Relaxed structures: amorphous Al71Ti13Zr10Si6 oxide

A learned potential made each cell by melting and quenching, and DFT then relaxed it at 0 K.

A cell of the glass, with its volume free (Al26O61Si2Ti5Zr4), relaxed in r2SCAN+rVV10:
98
Lattice="10.3078 0 0 0 10.3078 0 0 0 10.3078" pbc="T T T"
O 7.94 5.472 0.086
Al 5.692 7.646 0.133
Al 1.112 0 0.518
O 5.328 5.925 0.591
Al 0.038 7.849 0.629
O 2.759 4.859 0.654
O 8.672 1.542 0.937
O 7.227 8.114 0.977
O 4.558 8.684 0.995
Zr 1.68 3.022 1.103
Al 2.959 7.966 1.07
Ti 8.204 9.985 1.075
O 1.409 8.727 1.324
O 6.429 3.625 1.533
Al 8 6.55 1.505
O 6.591 0.528 1.63
O 1.988 0.968 1.713
Al 7.342 2.166 1.893
Al 4.05 5.302 1.962
O 9.615 7.04 1.962
O 3.046 6.789 2.387
O 0.481 2.947 2.531
O 3.566 3.592 2.479
O 9.16 9.849 2.554
O 4.294 1.128 2.746
Zr 5.228 9.654 2.755
O 7.802 5.82 3.054
O 8.002 2.924 3.342
Al 2.411 0.598 3.378
O 5.217 5.351 3.38
Si 4.2 2.546 3.518
Al 6.79 4.401 3.46
O 3.171 9.291 3.453
Al 9.665 3.307 3.763
Al 2.463 7.698 3.847
O 5.632 8.007 3.816
Al 9.385 6.574 3.899
O 0.706 7.901 4.032
O 10.082 4.953 4.099
O 6.648 0.01 4.221
Ti 9.904 9.374 4.173
O 0.931 0.435 4.382
O 5.557 2.71 4.407
O 2.954 2.047 4.489
O 8.482 8.13 4.465
Al 5.062 6.519 4.779
Al 6.879 8.666 5.031
O 3.299 6.902 5.131
O 7.183 4.624 5.256
Al 6.254 1.198 5.471
O 10.004 2.85 5.463
O 9.336 0.004 5.777
O 9.803 6.442 5.836
Al 0.146 4.614 5.903
O 4.702 0.483 5.993
Al 0.304 1.286 5.988
O 4.704 5.188 6.017
O 6.201 7.302 6.027
Al 3.424 1.669 6.144
O 1.844 4.46 6.109
Ti 6.14 4.152 6.535
Al 2.997 5.667 6.482
O 6.943 9.692 6.644
O 1.911 1.246 6.836
O 6.805 2.252 6.827
O 4.279 2.879 7.049
O 3.552 8.889 7.416
O 1.832 6.735 7.528
Ti 10.11 6.935 7.487
Al 6.761 6.946 7.64
O 0.397 8.746 7.612
Ti 5.141 9.607 7.589
Zr 8.817 9.718 7.662
O 9.956 4.941 7.778
O 8.373 7.675 7.848
O 10.041 1.26 7.903
O 6.669 5.229 8.02
O 3.493 4.947 8.308
Al 2.128 8.464 8.31
Si 3.94 3.397 8.534
Al 1.531 1.289 8.57
Al 6.6 1.884 8.588
O 5.254 0.669 8.683
O 5.835 7.986 8.737
O 7.833 0.583 9.069
O 2.708 2.578 9.203
O 8.1 3.142 9.199
O 5.425 3.271 9.299
O 1.98 10.019 9.283
Al 9.153 4.638 9.351
Zr 1.773 5.513 9.351
Al 9.199 1.762 9.524
O 0.036 6.732 9.59
O 2.634 7.392 9.769
O 0.586 1.611 10.126
O 0.354 4.162 10.181
Al 6.374 4.538 10.26
O 9.716 9.433 10.292

A cell of the glass, with its volume free (Al28O64Si2Ti5Zr4), relaxed in r2SCAN+rVV10:
103
Lattice="10.535 0 0 0 10.535 0 0 0 10.535" pbc="T T T"
Zr 3.601 5.23 0.186
Si 0.257 7.17 0.183
O 5.879 8.419 0.405
O 0.548 10.263 0.425
O 4.434 3.114 0.544
O 10.52 3.51 0.52
O 7.255 4.119 0.477
Ti 7.754 8.835 0.521
O 3.792 7.169 0.698
O 9.525 8.292 0.778
O 1.937 1.631 0.924
Ti 10.531 1.492 1.014
O 1.208 7.833 1.436
O 8.709 2.332 1.489
O 3.327 9.492 1.462
O 7.495 10.215 1.492
Al 2.99 2.863 1.559
O 5.356 5.331 1.569
Ti 5.704 7.115 1.711
O 7.538 7.17 1.934
O 2.539 4.493 1.999
Al 2.592 0.386 2.078
Al 2.924 7.871 2.111
Al 0.066 9.223 2.071
Al 9.685 3.82 2.221
Al 6.552 3.988 2.202
O 9.682 0.26 2.415
O 6.471 2.014 2.465
Al 7.997 1.06 2.591
O 10.424 5.47 2.668
O 3.587 1.7 2.761
O 0.3 2.535 2.834
O 8.14 4.66 2.856
Al 8.873 6.452 3.038
O 4.707 7.876 3.004
O 1.349 10.307 3.09
Al 1.557 5.354 3.239
O 9.787 8.12 3.324
Al 5.101 2.043 3.559
O 2.599 6.805 3.572
O 5.451 3.779 3.746
Al 0.068 1.075 3.916
O 8.732 1.567 4.227
Al 4.248 7.193 4.587
O 7.192 9.838 4.625
O 8.245 6.841 4.727
O 5.721 6.105 4.844
O 1.275 4.827 4.93
O 4.944 1.096 5.019
Zr 8.935 8.949 5.003
O 10.455 10.26 5.2
Al 5.801 4.298 5.404
O 1.016 1.885 5.478
O 4.581 8.734 5.472
Al 5.709 10.071 5.501
Si 7.004 6.619 5.732
Al 8.31 2.192 5.774
O 6.695 2.797 6.043
O 9.383 3.604 6.038
Al 1.963 5.95 6.125
O 3.571 6.563 6.113
Al 0.7 3.488 6.183
Al 1.182 0.288 6.289
O 4.377 3.667 6.269
O 2.734 10.184 6.54
Al 5.173 1.958 6.627
O 7.188 5.213 6.553
O 6.754 7.84 6.707
O 1.408 7.467 6.848
O 9.275 8.407 6.842
O 5.945 0.326 7.137
Zr 3.342 8.46 7.176
O 8.535 1.197 7.291
O 1.893 4.596 7.259
Al 8.698 4.639 7.291
O 10.009 5.726 7.718
Al 10.387 7.435 7.656
O 0.355 2.888 7.94
O 0.551 0.125 7.998
Ti 3.562 4.003 7.999
Al 7.223 0.484 8.345
Al 9.992 1.454 8.258
O 4.434 2.306 8.273
Al 6.63 8.024 8.448
O 4.898 8.359 8.55
O 4.46 5.253 8.865
O 8.564 4.019 8.956
O 7.509 9.465 9.131
O 2.638 9.109 9.152
O 0.229 8.067 9.263
Zr 0.516 4.465 9.376
O 7.322 6.764 9.39
Al 1.013 9.669 9.395
O 6.79 1.769 9.531
O 2.478 3.792 9.607
O 9.41 1.459 9.877
Al 5.046 1.944 9.904
Al 8.042 5.402 10.089
O 4.624 0.291 10.181
O 1.546 6.09 10.19
Ti 4.189 9.144 10.246
Al 8.123 2.699 10.302
O 9.7 5.907 10.508

A cell of the glass, with its volume free (Al26O61Si3Ti5Zr3), relaxed in r2SCAN+rVV10:
98
Lattice="10.1826 0 0 0 10.1826 0 0 0 10.1826" pbc="T T T"
O 4.071 5.817 0.021
O 0.988 9.185 0.109
Al 2.798 9.754 0.136
O 8.504 8.739 0.321
Al 7.876 2.266 0.436
O 2.311 3.927 0.385
O 4.865 3.285 0.457
Zr 5.217 1.128 0.723
Al 9.693 10.027 0.733
Si 3.755 4.407 0.841
O 5.79 7.565 1.022
O 3.175 8.292 1.191
O 3.148 0.877 1.307
Al 7.739 7.383 1.356
O 7.026 1.085 1.514
Ti 0.758 7.478 1.48
O 9.392 6.396 1.597
O 0.121 3.977 1.661
Si 4.625 8.256 1.92
O 10.119 1.172 2.02
O 7.81 3.273 1.983
O 7.147 5.731 2.355
O 10.147 9.049 2.42
O 5.004 9.754 2.428
O 3.952 4.756 2.45
O 1.66 6.563 2.62
Ti 8.782 4.724 2.683
Ti 0.762 2.599 2.822
Al 3.709 0.809 3.004
O 5.084 2.075 3.005
O 7.45 8.14 2.997
Al 7.015 2.023 3.144
O 2.573 2.251 3.375
O 4.427 7.417 3.375
Si 9.751 0.065 3.507
Al 3.061 6.087 3.529
O 8.203 0.643 3.557
Al 3.845 3.43 3.764
O 9.704 3.313 3.918
Ti 6.959 6.536 4.048
O 0.633 0.986 4.347
Al 7.519 9.327 4.403
O 3.191 9.992 4.424
O 2.634 4.624 4.47
O 8.521 5.676 4.459
O 7.305 3.067 4.631
O 9.31 9.193 4.833
Al 3.752 8.356 4.891
O 2.619 7.06 5.027
O 4.651 3.251 5.303
O 6.946 7.934 5.303
O 6.681 0.343 5.443
Al 1.931 0.595 5.444
O 5.881 5.702 5.518
Al 8.884 3.177 5.63
Al 6.281 3.94 5.83
O 0.175 6.865 6.032
O 0.079 4.295 6.097
Zr 1.715 5.48 6.078
Al 10.109 8.552 6.225
O 4.669 8.328 6.323
O 2.508 1.888 6.445
Al 9.075 5.729 6.479
O 1.384 9.511 6.522
Al 4.313 2.164 6.678
Al 6.077 7.19 6.684
O 7.873 4.38 6.752
O 8.737 1.832 6.904
Ti 6.764 0.774 7.129
O 6.031 2.725 7.154
O 4.809 0.535 7.254
O 7.762 6.806 7.39
O 2.471 5.526 7.875
O 9.757 8.692 7.982
Al 4.537 9.058 8.023
O 7.111 9.414 8.01
Al 2.254 2.184 8.233
O 3.832 2.91 8.278
O 9.643 5.549 8.345
O 5.286 7.391 8.376
Al 1.237 9.287 8.379
Al 9.349 2.302 8.473
O 0.767 3.013 8.556
Al 7.886 5.167 8.597
O 2.806 8.357 8.577
Al 5.484 3.255 8.849
Al 8.19 8.15 8.757
O 2.08 0.603 8.895
O 6.137 4.87 8.863
Al 2.85 6.663 9.134
O 6.514 1.902 9.416
O 8.566 3.621 9.511
O 4.564 9.845 9.688
O 9.141 1.178 9.821
Al 5.751 6.423 9.756
O 7.574 6.604 9.826
Zr 0.501 4.666 9.853
O 1.363 6.523 10.11

A cell of the glass, with its volume free (Al28O64Si2Ti5Zr4), relaxed in r2SCAN+rVV10:
103
Lattice="10.5988 0 0 0 10.5988 0 0 0 10.5988" pbc="T T T"
Al 10.375 4.185 0.018
Zr 5.362 3.041 0.244
O 3.418 3.838 0.267
O 6.955 1.645 0.391
O 2.64 6.453 0.62
O 3.44 8.94 0.591
Al 2.359 10.248 0.619
O 7.048 9.246 0.863
O 0.586 10.558 0.978
Ti 8.794 9.938 1.105
Al 8.772 6.779 1.226
O 9.132 3.637 1.317
O 9.526 8.4 1.393
Al 2.616 4.92 1.456
O 0.961 4.425 1.576
Al 7.866 2.483 1.783
O 6.326 3.563 1.971
O 2.753 0.591 2.128
O 8.639 0.845 2.247
Al 1.028 0.71 2.546
O 7.37 7.247 2.564
O 5.543 10.507 2.646
O 9.448 6.009 2.655
Ti 6.341 8.895 2.894
O 3.621 4.754 2.989
Zr 10.187 4.198 3.084
Al 4.139 0.665 3.248
O 0.354 2.157 3.242
Al 5.258 3.932 3.309
O 0.101 10.255 3.587
O 4.579 2.343 3.677
O 8.443 2.829 3.697
Al 9.486 1.235 3.777
O 5.066 8.08 3.771
O 2.204 8.292 3.829
Ti 8.432 7.001 4.084
O 7.805 9.255 4.087
O 1.05 5.055 4.44
Al 0.687 8.814 4.436
Al 2.773 4.882 4.605
O 6.15 4.348 4.69
Al 3.615 7.805 4.667
O 10.122 7.529 4.825
O 3.57 0.494 4.93
O 9.004 5.045 4.902
Al 7.738 3.83 5.031
O 9.286 0.863 5.441
Al 4.155 2.167 5.403
O 3.544 6.201 5.445
O 6.7 1.001 5.569
O 2.839 3.372 5.556
O 7.513 7.018 5.58
Ti 7.749 10.104 5.729
Zr 10.535 5.862 6.093
O 1.007 9.477 6.051
Al 2.63 10.236 6.216
O 3.547 8.593 6.302
O 1.511 1.134 6.483
Al 10.501 0.24 6.573
O 6.425 9.173 6.622
O 7.872 3.051 6.686
O 5.117 2.505 6.817
Al 1.635 2.836 6.763
O 0.113 3.732 6.799
Si 6.615 1.937 6.923
O 9.129 9.659 6.997
O 1.547 6.48 7.121
Al 3.338 6.812 7.229
Al 6.924 7.403 7.169
O 3.807 0.024 7.559
O 5.136 7.3 7.642
Al 4.906 9.177 7.598
Al 9.376 3.01 7.784
O 9.689 6.346 7.894
O 10.107 1.365 8.048
O 7.066 5.81 8.012
O 6.99 1.14 8.248
O 2.618 2.735 8.269
O 3.759 5.301 8.256
Al 3.358 1.201 8.741
Al 5.435 5.731 8.745
O 7.725 8.154 8.682
Al 9.127 9.154 8.655
O 2.809 7.666 8.938
Zr 0.767 6.838 9.095
O 0.141 8.724 9.114
O 9.071 4.01 9.179
Al 2.777 4.21 9.216
Al 8.452 5.73 9.169
O 5.646 9.49 9.276
O 5.866 4.208 9.513
O 1.17 4.775 9.462
O 2.078 0.42 9.652
Al 6.293 0.502 9.744
Ti 0.183 0.845 9.79
O 4.676 1.357 9.87
O 8.979 10.45 9.924
Al 6.579 8.082 10.121
O 5.072 6.998 10.2
O 0.24 2.4 10.41
Si 3.527 7.539 10.418
O 9.906 6.042 10.512
O 7.54 6.564 10.568

A cell of the glass, with its volume free (Al26O61Si2Ti5Zr4), relaxed in r2SCAN+rVV10:
98
Lattice="10.3756 0 0 0 10.3756 0 0 0 10.3756" pbc="T T T"
Al 0.335 4.429 0.048
O 1.846 0.359 0.289
O 1.174 2.933 0.269
O 9.111 6.825 0.281
O 8.126 9.302 0.499
O 6.598 1.727 0.595
Al 5.379 4.71 0.662
Al 0.499 6.946 0.99
O 3.762 1.734 1.299
Al 2.279 2.653 1.59
O 8.365 3.197 1.566
O 4.847 6.032 1.618
Al 8.274 7.735 1.608
O 0.027 5.084 1.687
O 3.056 9.03 1.667
Al 3.495 7.311 1.808
O 6.495 8.058 1.823
O 5.464 3.567 2.007
Al 2.882 0.291 2.129
O 1.891 6.636 2.152
Al 6.814 2.447 2.271
O 7.798 5.968 2.42
O 9.899 7.946 2.364
O 2.734 4.046 2.537
O 1.636 1.454 2.695
Ti 8.815 4.521 2.808
Al 5.832 6.635 3.019
Al 1.438 5.184 3.103
Al 4.339 3.927 3.366
O 4.281 7.526 3.386
O 6.515 1.215 3.551
O 3.737 0.021 3.745
O 7.587 3.457 3.85
O 9.367 1.364 3.905
O 0.036 4.255 3.899
Si 9.991 8.585 3.884
Al 0.7 1.025 4.09
O 5.307 5.133 4.127
O 8.495 9.177 4.095
O 0.784 9.658 4.134
O 4.344 2.548 4.444
O 6.7 7.038 4.513
Al 4.03 8.792 4.472
O 2.186 5.457 4.712
Ti 5.032 0.99 4.829
Ti 7.954 1.892 4.782
O 10.243 7.317 4.918
Al 7.13 8.63 4.982
O 5.567 9.38 5.146
O 1.305 2.109 5.389
Al 6.465 5.424 5.407
Al 0.303 3.602 5.505
O 8.272 5.375 5.617
O 3.11 8.239 5.901
O 9.155 2.774 6.03
O 6.633 1.202 6.144
Zr 1.954 6.489 6.3
Ti 9.271 6.727 6.417
O 3.692 0.57 6.506
O 7.866 8.118 6.563
O 6.45 3.945 6.661
O 0.188 4.965 6.66
Al 2.407 1.815 6.811
O 3.275 3.34 6.873
O 5.577 6.156 6.874
Al 3.665 9.318 7.242
Zr 8.422 4.037 7.385
O 0.406 7.383 7.445
Ti 6.471 7.447 7.683
Zr 4.667 4.183 7.776
O 3.148 5.884 7.777
Al 6.516 1.347 7.899
O 8.235 6.064 8
O 5.207 8.719 7.956
O 1.311 1.647 8.122
O 2.384 9.154 8.418
O 7.735 2.468 8.456
O 9.716 9.669 8.632
O 5.102 2.147 8.702
Al 0.688 8.606 8.654
O 7.134 10.327 8.907
O 9.224 4.209 9.521
Al 3.009 6.034 9.525
O 6.643 7.116 9.529
Si 8.64 10.262 9.644
Al 0.809 1.397 9.736
Al 8.035 5.817 9.746
O 4.125 4.631 9.789
O 1.364 5.733 10
O 9.327 1.318 10.118
O 6.857 4.504 10.103
Al 8.014 2.821 10.203
O 4.525 10.127 10.158
O 3.663 7.497 10.278
O 1.046 8.255 10.319
Al 2.683 9.171 10.266
Al 4.923 1.468 10.36
Zr 6.051 8.875 10.353

A cell of the glass, with its volume free (Al28O64Si2Ti5Zr4), relaxed in r2SCAN+rVV10:
103
Lattice="10.3127 0 0 0 10.3127 0 0 0 10.3127" pbc="T T T"
O 7.811 8.698 0.112
O 8.286 5.741 0.236
O 0.076 9.354 0.18
Al 7.171 0.057 0.466
Zr 10.208 1.829 0.575
O 5.938 6.501 0.616
Zr 4.029 7.361 0.618
O 4.126 2.324 0.694
O 6.512 3.862 0.771
O 2.231 8.475 0.785
Al 1.583 4.648 0.899
O 1.803 1.139 0.982
O 10.124 3.785 0.971
Ti 4.781 3.898 1.05
O 0.602 6.132 1.038
O 3.261 5.486 1.167
Al 7.408 7.304 1.165
Al 9.381 5.348 1.618
Ti 2.915 10.146 1.798
O 6.574 0.525 1.948
O 4.453 9.023 1.899
Zr 0.55 8.021 2.019
O 8.904 7.075 2.189
O 9.886 1.702 2.581
O 1.779 4.141 2.62
O 6.722 7.994 2.678
O 4.555 4.144 2.896
O 1.631 9.639 2.984
Al 3.177 5.296 3.076
O 9.571 9.28 3.107
Al 5.497 0.812 3.209
O 3.662 0.988 3.166
O 9.086 4.545 3.23
Al 0.459 3.179 3.38
O 3.932 6.952 3.46
Al 5.177 8.285 3.471
Al 8.197 8.275 3.585
O 0.971 6.745 3.67
Al 0.156 0.355 3.8
O 1.327 1.709 4.109
O 5.862 2.212 4.133
O 5.308 9.84 4.391
Si 8.09 4.297 4.511
O 6.616 4.961 4.538
Si 2.818 1.285 4.577
Al 4.904 3.692 4.609
O 0.562 4.048 4.943
O 3.403 5.037 4.901
O 8.593 7.117 4.888
O 7.778 9.476 4.902
O 8.263 2.766 4.993
Ti 0.047 6.208 5.099
O 3.375 2.678 5.16
O 5.641 7.638 5.184
Al 4.102 6.641 5.373
O 2.654 0.095 5.617
Al 6.746 2.138 5.636
O 10.153 0.233 5.661
Al 2.234 3.96 5.877
O 8.754 4.971 5.95
Al 6.163 9.383 5.981
O 0.201 7.806 6.183
Ti 9.036 8.996 6.193
O 5.614 3.367 6.285
O 2.88 7.463 6.313
Zr 6.96 6.371 6.359
O 1.11 5.56 6.591
O 6.77 0.754 6.69
Al 9.839 3.683 6.72
Al 3.027 9.143 6.732
O 5.03 5.994 6.845
O 1.147 2.867 7.025
O 7.38 8.268 7.035
O 4.685 9.551 7.177
Al 0.177 1.065 7.333
O 3.222 4.258 7.442
O 9.077 2.195 7.45
Al 1.281 7.172 7.568
Al 4.859 3.36 7.899
O 9.256 9.936 7.917
O 1.817 8.879 8.053
Al 3.876 5.911 8.23
Ti 7.563 1.446 8.35
Al 1.562 4.344 8.317
O 7.396 5.656 8.275
O 3.997 1.876 8.369
O 10.036 4.471 8.405
O 6.612 2.863 8.504
Al 4.681 0.245 8.623
O 9.862 7.294 8.641
O 2.117 6.048 8.789
O 1.087 1.016 8.941
Al 9.055 5.785 8.932
O 4.253 7.458 9.073
O 4.885 4.693 9.245
O 6.265 0.25 9.298
Al 9.212 8.814 9.304
Al 1.662 9.658 9.629
Al 2.832 1.849 9.815
Al 6.585 5.15 9.836
O 3.384 10.29 9.841
O 1.946 3.483 9.863
O 8.464 1.146 10.131
